Relaxed surfaces of La4SeS2 (R-3m)

Miller indices refer to the conventional cell with roughly a = 4.1 Å, c = 40.5 Å. A slab's termination, or an adsorbate's site, needn't be the most stable one. Unless it was free, the lattice is the bulk crystal's, which may come from another functional.

A (10-17) slab (16 La, 8 S and 4 Se atoms), relaxed in r2SCAN:
28
Lattice="4.1813 0 0 -2.0907 15.9407 0 0 0 25.7047" pbc="T T F"
S 0 13.556 7.89
Se 2.091 1.861 8.007
La 2.091 11.552 8.097
S 2.091 6.08 8.33
La 2.091 15.57 8.26
La 0 4.055 8.423
La 0 8.097 8.74
La 0 13.415 10.897
S 2.091 15.435 11.075
La 2.091 1.515 11.186
Se 0 3.733 11.326
La 2.091 5.967 11.344
S 0 7.996 11.597
La 2.091 10.024 11.739
La 2.091 15.292 13.965
S 2.091 1.38 14.107
La 0 3.408 14.36
Se 2.091 5.643 14.379
La 0 7.861 14.519
S 2.091 9.881 14.63
La 0 11.901 14.808
La 2.091 1.279 16.965
La 2.091 5.321 17.281
S 0 3.296 17.375
La 2.091 9.746 17.445
La 2.091 13.764 17.607
Se 0 7.514 17.698
S 0 11.761 17.814

A (10-17) slab with La8S4 beyond the crystal's formula (32 La, 16 S and 6 Se atoms), relaxed in r2SCAN:
54
Lattice="8.3626 0 0 -2.0907 15.9407 0 0 0 25.7047" pbc="T T F"
S 2.083 15.433 7.925
S 6.273 15.43 7.927
Se -0.001 3.724 8.003
Se 4.177 3.723 8.01
La -0.002 13.42 8.133
La 4.175 13.435 8.135
La 2.085 1.514 8.264
La 6.27 1.522 8.286
S 0.007 7.938 8.385
S 4.17 7.94 8.367
La 2.082 5.896 8.457
La 6.275 5.885 8.606
La 2.078 9.963 8.739
La 6.281 9.934 8.758
La 2.087 15.305 10.934
La 6.268 15.307 10.936
S 2.088 1.436 11.075
S 6.264 1.391 11.092
La -0.025 3.452 11.177
La 4.194 3.455 11.181
Se 2.079 5.617 11.351
La -0.041 7.772 11.372
La 4.2 7.788 11.366
S 2.085 9.779 11.585
S 6.267 9.841 11.612
La 0.007 11.848 11.737
La 4.169 11.86 11.736
La 2.103 1.266 13.969
La 6.265 1.278 13.968
S 0.005 3.285 14.093
S 4.187 3.346 14.119
La 2.072 5.338 14.339
La 6.313 5.354 14.332
Se 4.193 7.509 14.354
La 2.078 9.671 14.523
La 6.297 9.674 14.527
S 0.008 11.735 14.613
S 4.184 11.689 14.63
La 2.095 13.762 14.77
La 6.276 13.76 14.768
La -0.009 3.191 16.946
La 4.194 3.163 16.965
La -0.003 7.241 17.098
La 4.19 7.23 17.248
S 2.102 5.186 17.338
S 6.265 5.188 17.319
La 0.002 11.604 17.418
La 4.187 11.612 17.441
La 0.007 15.631 17.57
La 4.183 15.646 17.572
Se 2.095 9.403 17.695
Se 6.273 9.402 17.701
S 2.099 13.634 17.779
S 6.271 13.637 17.778

A (10-17) slab with La4S2 beyond the crystal's formula (28 La, 14 S and 6 Se atoms, net moment 5.5 μB), relaxed in r2SCAN:
48
Lattice="4.1813 0 0 0 31.8813 0 0 0 27.9041" pbc="T T F"
La 0 22.467 7.91
S 2.091 24.427 7.918
La 0 26.314 8.581
S 0 17.295 10.348
S 2.091 1.351 10.578
Se 2.091 5.601 10.643
La 2.091 15.299 10.602
La 2.091 19.337 10.568
Se 0 21.609 10.698
La 0 31.212 10.743
La 0 3.388 10.933
La 2.091 23.901 10.889
S 2.091 9.831 11.014
La 0 7.778 11.095
S 0 25.927 11.343
La 0 11.876 11.37
La 2.091 27.972 11.573
La 0 17.145 13.357
S 2.091 19.194 13.423
La 2.091 1.175 13.591
S 0 3.222 13.72
La 0 21.228 13.701
La 2.091 5.269 13.839
Se 0 7.5 13.952
Se 2.091 23.441 13.952
La 2.091 9.732 14.065
S 0 11.779 14.184
La 0 25.654 14.204
La 2.091 13.825 14.313
S 2.091 27.688 14.481
La 0 29.738 14.547
La 2.091 18.91 16.331
La 0 3.125 16.534
S 0 20.955 16.561
La 0 7.222 16.809
S 2.091 5.17 16.89
La 0 11.613 16.971
La 2.091 22.981 17.015
La 0 15.67 17.161
Se 0 25.274 17.206
Se 2.091 9.4 17.261
S 2.091 13.65 17.326
La 2.091 27.545 17.336
La 2.091 31.583 17.302
S 0 29.587 17.556
La 0 20.568 19.324
S 2.091 22.455 19.986
La 0 24.416 19.995

A (10-17) slab with La8S4 beyond the crystal's formula (32 La, 16 S and 6 Se atoms), relaxed in r2SCAN:
54
Lattice="4.1813 0 0 0 31.8813 0 0 0 25.7047" pbc="T T F"
S 2.091 15.488 7.925
S 0 31.362 7.882
Se 0 3.737 8.009
La 0 13.479 8.112
La 2.091 29.358 8.085
La 2.091 1.5 8.254
S 0 7.963 8.331
La 0 17.486 8.296
S 2.091 23.823 8.314
La 2.091 5.935 8.424
La 0 21.81 8.45
La 2.091 9.982 8.741
La 0 25.854 8.711
La 2.091 15.315 10.921
La 0 31.23 10.889
S 2.091 1.369 11.069
S 0 17.32 11.113
La 0 3.388 11.183
La 2.091 19.347 11.192
Se 2.091 5.609 11.326
La 0 7.847 11.343
La 2.091 23.754 11.325
Se 0 21.549 11.355
S 2.091 9.874 11.599
S 0 25.787 11.585
La 0 11.901 11.745
La 2.091 27.824 11.705
La 2.091 1.224 13.96
La 0 17.184 14
S 0 3.251 14.106
S 2.091 19.221 14.12
Se 2.091 23.459 14.35
La 2.091 5.278 14.362
Se 0 7.516 14.379
La 0 21.254 14.379
La 2.091 9.738 14.521
La 0 25.661 14.513
S 0 11.756 14.636
S 2.091 27.688 14.591
La 2.091 13.776 14.816
La 0 29.693 14.783
La 0 3.143 16.964
La 2.091 19.154 16.994
La 0 7.19 17.281
La 2.091 23.198 17.255
S 2.091 5.162 17.374
S 0 21.185 17.39
La 2.091 27.522 17.409
La 0 11.626 17.451
La 0 15.649 17.619
La 2.091 31.528 17.593
Se 2.091 9.388 17.695
S 2.091 13.645 17.823
S 0 29.52 17.779

A (10-17) slab with La4S2 beyond the crystal's formula (28 La, 14 S and 6 Se atoms), relaxed in r2SCAN:
48
Lattice="4.1813 0 0 0 31.8813 0 0 0 25.7047" pbc="T T F"
S 0 31.417 7.944
Se 0 3.77 8.025
La 2.091 29.434 8.13
La 2.091 1.54 8.286
S 0 7.995 8.309
La 2.091 5.974 8.428
S 2.091 24.105 8.366
La 0 22.168 8.468
La 2.091 9.941 8.817
La 0 26.071 8.868
S 0 17.261 10.862
La 2.091 15.249 11
La 0 31.236 10.97
S 2.091 1.398 11.092
La 2.091 19.294 11.144
La 0 3.417 11.196
Se 2.091 5.627 11.338
La 0 7.872 11.322
Se 0 21.537 11.298
La 2.091 23.816 11.388
S 2.091 9.903 11.619
La 0 11.929 11.735
S 0 25.867 11.721
La 2.091 27.919 11.827
La 0 17.088 13.877
La 2.091 1.197 13.97
S 2.091 19.14 13.984
S 0 3.222 14.086
La 0 21.191 14.316
La 2.091 5.253 14.383
Se 0 7.499 14.367
Se 2.091 23.471 14.407
La 2.091 9.709 14.509
S 0 11.727 14.613
La 0 25.713 14.561
La 2.091 13.771 14.734
La 0 29.758 14.705
S 2.091 27.746 14.843
La 2.091 18.936 16.837
La 0 3.185 16.888
La 2.091 22.839 17.237
La 0 7.152 17.276
S 0 20.902 17.339
S 2.091 5.131 17.395
La 0 11.586 17.419
La 0 15.574 17.575
Se 2.091 9.356 17.679
S 2.091 13.59 17.761

A (10-17) slab with La2Se beyond the crystal's formula (30 La, 14 S and 8 Se atoms, net moment 4 μB), relaxed in r2SCAN:
52
Lattice="4.1813 0 0 0 31.8813 0 0 0 28.1025" pbc="T T F"
Se 0 11.223 7.698
S 0 15.467 7.965
La 2.091 9.067 8.093
La 2.091 13.424 8.107
La 2.091 17.434 8.441
S 0 24.823 10.637
La 0 6.936 10.68
Se 0 29.053 10.739
La 2.091 22.805 10.765
S 2.091 8.893 10.874
La 0 10.893 10.858
Se 2.091 13.134 11.011
La 0 15.381 10.977
La 2.091 26.846 11.013
S 0 1.377 11.107
S 2.091 17.417 11.236
La 2.091 31.223 11.191
La 0 19.459 11.334
La 2.091 3.38 11.498
La 0 24.628 13.648
La 2.091 8.693 13.729
S 0 10.742 13.836
S 2.091 26.667 13.795
La 0 28.707 13.941
La 2.091 12.784 14.01
Se 0 15.001 14.051
La 2.091 17.218 14.093
Se 2.091 30.942 14.051
La 0 1.295 14.161
S 2.091 3.334 14.308
S 0 19.26 14.267
La 2.091 21.309 14.373
La 0 5.374 14.454
La 2.091 26.622 16.604
La 0 10.543 16.769
S 2.091 12.585 16.866
La 2.091 30.66 16.912
S 0 28.625 16.996
La 2.091 3.156 17.089
La 0 14.621 17.126
Se 2.091 16.868 17.091
La 0 19.109 17.245
S 2.091 21.108 17.229
La 2.091 7.197 17.337
Se 0 0.948 17.364
La 0 23.066 17.422
S 0 5.179 17.466
La 2.091 12.568 19.661
La 2.091 16.578 19.995
La 2.091 20.935 20.009
S 0 14.535 20.138
Se 0 18.779 20.405

A (10-17) slab with La2Se beyond the crystal's formula (30 La, 14 S and 8 Se atoms), relaxed in r2SCAN:
52
Lattice="4.1813 0 0 0 31.8813 0 0 0 25.7047" pbc="T T F"
Se 0 3.724 8.046
Se 2.091 19.667 7.984
S 0 31.37 7.985
La 2.091 29.369 8.172
La 2.091 1.495 8.324
S 0 7.943 8.3
La 0 17.496 8.314
S 2.091 23.89 8.337
La 2.091 5.926 8.43
La 0 21.852 8.425
La 2.091 9.894 8.788
La 0 25.914 8.75
La 2.091 15.366 10.836
La 0 31.205 10.995
S 2.091 1.355 11.133
S 0 17.325 11.097
La 2.091 19.324 11.144
La 0 3.378 11.226
Se 2.091 5.6 11.343
La 0 7.851 11.315
Se 0 21.554 11.332
La 2.091 23.786 11.347
S 2.091 9.874 11.589
S 0 25.806 11.614
La 0 11.874 11.7
La 2.091 27.84 11.741
La 2.091 1.252 14.004
La 0 17.167 13.963
S 0 3.252 14.116
S 2.091 19.201 14.091
La 2.091 5.275 14.39
Se 0 7.526 14.362
La 0 21.221 14.357
Se 2.091 23.453 14.372
La 2.091 9.747 14.479
S 0 11.771 14.571
La 0 25.683 14.561
S 2.091 27.682 14.608
La 2.091 13.803 14.71
La 0 29.641 14.869
La 0 3.232 16.916
La 2.091 19.093 16.955
La 0 7.2 17.274
La 2.091 23.155 17.28
S 2.091 5.183 17.405
La 0 11.631 17.381
S 0 21.118 17.367
La 2.091 27.511 17.391
La 0 15.638 17.533
Se 2.091 9.402 17.659
S 2.091 13.637 17.72
Se 0 25.34 17.721

A (10-17) slab with La8S4 beyond the crystal's formula (16 La, 8 S and 2 Se atoms), relaxed in r2SCAN:
26
Lattice="4.1813 0 0 -2.0907 15.9407 0 0 0 25.7047" pbc="T T F"
S 2.091 15.422 7.915
Se 0 3.73 8.076
La 0 13.407 8.125
La 2.091 1.515 8.284
S 0 7.908 8.573
La 2.091 5.843 8.824
La 2.091 9.938 8.783
La 2.091 15.287 10.926
S 2.091 1.379 11.076
La 0 3.415 11.209
La 0 7.785 11.557
S 2.091 9.829 11.6
La 0 11.868 11.75
La 2.091 1.258 13.954
S 0 3.297 14.104
La 2.091 5.341 14.148
La 2.091 9.711 14.495
S 0 11.747 14.629
La 2.091 13.78 14.779
La 0 3.188 16.922
La 0 7.283 16.881
S 2.091 5.218 17.132
La 0 11.611 17.421
Se 2.091 9.396 17.629
La 0 15.66 17.58
S 2.091 13.645 17.789
